Relaxed surfaces of Hf2Ni2Si3 (Cmcm)

Miller indices refer to the conventional cell with roughly a = 3.8 Å, b = 16.6 Å, c = 6.4 Å. A slab's termination, or an adsorbate's site, needn't be the most stable one. Unless it was free, the lattice is the bulk crystal's, which may come from another functional.

A (010) slab (4 Hf, 4 Ni and 6 Si atoms), relaxed in r2SCAN:
14
Lattice="3.8259 0 0 0 6.3735 0 0 0 21.5342" pbc="T T F"
Si 1.913 3.504 7.584
Si 1.913 6.056 7.584
Hf 0 1.593 7.779
Hf 0 4.78 9.052
Ni 1.913 0.349 9.851
Ni 1.913 2.838 9.851
Si 0 1.593 10.461
Si 1.913 4.78 11.073
Ni 0 3.536 11.684
Ni 0 6.024 11.684
Hf 1.913 1.593 12.482
Hf 1.913 4.78 13.755
Si 0 0.318 13.95
Si 0 2.869 13.95

A (010) slab with H added as an adsorbate (1 H, 8 Hf, 8 Ni and 12 Si atoms), relaxed in r2SCAN with the first 14 atoms held:
29
Lattice="3.8259 6.3735 0 -3.8259 6.3735 0 0 0 21.5342" pbc="T T F"
Si -1.913 3.504 6.334
Si 1.913 3.504 6.334
Si -1.913 6.056 6.334
Si 1.913 6.056 6.334
Hf 0 1.593 6.529
Hf 0 7.967 6.529
Hf 0 4.78 7.802
Hf 0 11.154 7.802
Ni -1.913 6.723 8.601
Ni 1.913 6.723 8.601
Ni -1.913 9.211 8.601
Ni 1.913 9.211 8.601
Si 0 1.593 9.211
Si 0 7.967 9.211
Si -1.91 4.783 9.818
Si 1.908 4.783 9.847
Ni -0.003 3.54 10.443
Ni 0.002 9.919 10.406
Ni 0 6.038 10.45
Ni 0.007 12.4 10.477
Hf -1.872 8.02 11.235
Hf 1.902 8.03 11.183
Hf -1.825 4.802 12.458
Hf 1.939 4.839 12.511
Si -0.001 0.426 12.652
Si 0.024 2.903 12.728
Si 0.038 6.749 12.721
Si 0.038 9.307 12.689
H 3.181 6.059 13.885

A (010) slab with H added as an adsorbate (1 H, 8 Hf, 8 Ni and 12 Si atoms), relaxed in r2SCAN with the first 14 atoms held:
29
Lattice="3.8259 6.3735 0 -3.8259 6.3735 0 0 0 21.5342" pbc="T T F"
Si -1.913 3.504 6.334
Si 1.913 3.504 6.334
Si -1.913 6.056 6.334
Si 1.913 6.056 6.334
Hf 0 1.593 6.529
Hf 0 7.967 6.529
Hf 0 4.78 7.802
Hf 0 11.154 7.802
Ni -1.913 6.723 8.601
Ni 1.913 6.723 8.601
Ni -1.913 9.211 8.601
Ni 1.913 9.211 8.601
Si 0 1.593 9.211
Si 0 7.967 9.211
Si -1.918 4.779 9.83
Si 1.918 4.779 9.83
Ni 0 6.015 10.416
Ni 0 12.396 10.441
Ni 0 3.536 10.477
Ni 0 9.897 10.456
Hf -1.88 7.912 11.209
Hf 1.88 7.912 11.209
Hf -1.912 4.739 12.48
Hf 1.912 4.739 12.48
Si 0 2.708 12.621
Si 0 0.258 12.717
Si 0 6.648 12.702
Si 0 9.204 12.73
H 0 3.72 13.811

A (010) slab with H added as an adsorbate (1 H, 8 Hf, 8 Ni and 12 Si atoms), relaxed in r2SCAN with the first 14 atoms held:
29
Lattice="3.8259 6.3735 0 -3.8259 6.3735 0 0 0 21.5342" pbc="T T F"
Si -1.913 3.504 6.334
Si 1.913 3.504 6.334
Si -1.913 6.056 6.334
Si 1.913 6.056 6.334
Hf 0 1.593 6.529
Hf 0 7.967 6.529
Hf 0 4.78 7.802
Hf 0 11.154 7.802
Ni -1.913 6.723 8.601
Ni 1.913 6.723 8.601
Ni -1.913 9.211 8.601
Ni 1.913 9.211 8.601
Si 0 1.593 9.211
Si 0 7.967 9.211
Si -1.91 4.777 9.835
Si 1.916 4.783 9.836
Ni -0.005 6.018 10.449
Ni 0.01 3.526 10.459
Ni 0.001 9.9 10.484
Ni 0.009 12.398 10.451
Hf 1.905 7.924 11.184
Hf -1.91 7.952 11.207
Hf -1.926 4.811 12.513
Hf 1.918 4.751 12.497
Si -0.02 0.335 12.716
Si -0.075 2.851 12.702
Si 0.016 6.68 12.72
Si 0.086 9.22 12.737
H -1.616 9.178 13.005

A (010) slab with S added as an adsorbate (8 Hf, 8 Ni, 1 S and 12 Si atoms), relaxed in r2SCAN with the first 14 atoms held:
29
Lattice="3.8259 6.3735 0 -3.8259 6.3735 0 0 0 21.5342" pbc="T T F"
Si -1.913 3.504 6.334
Si 1.913 3.504 6.334
Si -1.913 6.056 6.334
Si 1.913 6.056 6.334
Hf 0 1.593 6.529
Hf 0 7.967 6.529
Hf 0 4.78 7.802
Hf 0 11.154 7.802
Ni -1.913 6.723 8.601
Ni 1.913 6.723 8.601
Ni -1.913 9.211 8.601
Ni 1.913 9.211 8.601
Si 0 1.593 9.211
Si 0 7.967 9.211
Si -1.905 4.791 9.851
Si 1.905 4.79 9.85
Ni 0 3.533 10.39
Ni 0 9.941 10.399
Ni 0 6.03 10.45
Ni 0 12.407 10.526
Hf -1.885 8.025 11.194
Hf 1.885 8.025 11.195
Hf -1.99 4.866 12.576
Hf 1.988 4.865 12.574
Si -0.001 9.221 12.628
Si 0 0.601 12.666
Si -0.001 3.005 12.658
Si -0.001 6.723 12.706
S -0.005 12.009 14.324

A (010) slab with S added as an adsorbate (8 Hf, 8 Ni, 1 S and 12 Si atoms), relaxed in r2SCAN with the first 14 atoms held:
29
Lattice="3.8259 6.3735 0 -3.8259 6.3735 0 0 0 21.5342" pbc="T T F"
Si -1.913 3.504 6.334
Si 1.913 3.504 6.334
Si -1.913 6.056 6.334
Si 1.913 6.056 6.334
Hf 0 1.593 6.529
Hf 0 7.967 6.529
Hf 0 4.78 7.802
Hf 0 11.154 7.802
Ni -1.913 6.723 8.601
Ni 1.913 6.723 8.601
Ni -1.913 9.211 8.601
Ni 1.913 9.211 8.601
Si 0 1.593 9.211
Si 0 7.967 9.211
Si -1.916 4.78 9.82
Si 1.916 4.78 9.82
Ni 0 3.552 10.46
Ni 0 6.008 10.46
Ni 0 9.905 10.462
Ni 0 12.403 10.462
Hf -1.913 7.967 11.218
Hf 1.913 7.967 11.218
Hf -2.023 4.78 12.46
Hf 2.024 4.78 12.46
Si 0 2.825 12.622
Si 0 6.736 12.622
Si 0 0.359 12.762
Si 0 9.201 12.762
S 0 4.78 14.067

A (010) slab (8 Hf, 8 Ni and 12 Si atoms), relaxed in r2SCAN:
28
Lattice="3.8259 0 0 0 6.3735 0 0 0 29.7534" pbc="T T F"
Si 1.913 3.514 7.572
Si 1.913 6.046 7.572
Hf 0 1.593 7.742
Hf 0 4.78 9.073
Ni 1.913 0.328 9.844
Ni 1.913 2.859 9.844
Si 0 1.593 10.39
Si 1.913 4.78 11.166
Ni 0 3.539 11.684
Ni 0 6.021 11.684
Hf 1.913 1.593 12.348
Si 0 0.39 13.799
Si 0 2.796 13.799
Hf 1.913 4.78 14.004
Hf 1.913 1.593 15.75
Si 0 3.577 15.954
Si 0 5.983 15.954
Hf 1.913 4.78 17.405
Ni 0 0.352 18.07
Ni 0 2.834 18.07
Si 1.913 1.593 18.588
Si 0 4.78 19.363
Ni 1.913 3.514 19.909
Ni 1.913 6.046 19.909
Hf 0 1.593 20.68
Hf 0 4.78 22.011
Si 1.913 0.328 22.182
Si 1.913 2.859 22.182

A (112) slab (20 Hf, 20 Ni and 30 Si atoms), relaxed in r2SCAN:
70
Lattice="8.4389 0 0 -1.7345 9.8063 0 0 0 26.139" pbc="T T F"
Si 7.003 3.695 7.597
Ni 4.038 8.139 7.708
Si 4.933 0.392 7.828
Si -0.325 9.013 7.907
Hf 5.039 5.352 8.032
Ni 5.045 2.669 8.105
Si 6.174 7.857 8.111
Hf 7.604 0.918 8.297
Si 0.648 3.361 8.444
Ni 2.695 4.278 8.487
Hf -0.119 6.049 8.538
Hf 2.559 1.471 8.658
Si 2.653 6.55 8.684
Ni 1.726 8.693 8.819
Ni 4.907 1.113 10.04
Si 4.063 3.293 10.084
Si 6.105 6.48 10.191
Hf 4.191 8.36 10.23
Si 0.594 1.925 10.47
Hf 6.791 3.733 10.504
Ni 4.05 5.597 10.451
Hf -0.936 8.925 10.708
Ni 1.794 7.106 10.828
Si 6.99 0.975 10.867
Hf 1.617 4.339 10.983
Si 1.784 9.401 11.147
Si -0.277 6.253 11.151
Ni 2.668 1.775 11.337
Ni 4.025 3.917 12.335
Si 3.144 6.069 12.539
Si 5.208 9.21 12.642
Hf 5.075 1.346 12.709
Si -0.244 4.687 12.948
Ni 3.146 8.376 12.854
Hf 5.873 6.554 12.954
Hf -0.036 1.942 13.185
Si 6.081 3.809 13.191
Ni 2.691 0.12 13.285
Hf 0.762 7.15 13.43
Si -1.105 9.093 13.497
Si 2.693 2.427 13.6
Ni 1.812 4.579 13.804
Ni 3.169 6.72 14.802
Si 6.114 2.243 14.988
Si 2.318 8.901 14.992
Hf 4.22 4.157 15.156
Ni 4.043 1.39 15.311
Si -1.153 7.52 15.272
Hf 5.038 9.377 15.431
Hf 7.485 4.763 15.635
Ni 1.787 2.899 15.688
Si 5.244 6.571 15.669
Hf 1.646 0.135 15.909
Si -0.268 2.016 15.948
Si 1.774 5.202 16.055
Ni 0.93 7.383 16.099
Ni 2.376 9.609 17.32
Si 3.184 1.946 17.455
Hf 3.278 7.025 17.481
Hf 5.956 2.446 17.601
Ni 3.142 4.218 17.652
Si 5.189 5.135 17.695
Hf 6.672 7.578 17.842
Si 8.102 0.639 18.028
Ni 0.792 5.827 18.034
Hf 0.798 3.144 18.107
Si 4.427 9.289 18.232
Si 0.904 8.104 18.311
Ni 1.799 0.357 18.431
Si 7.273 4.801 18.542
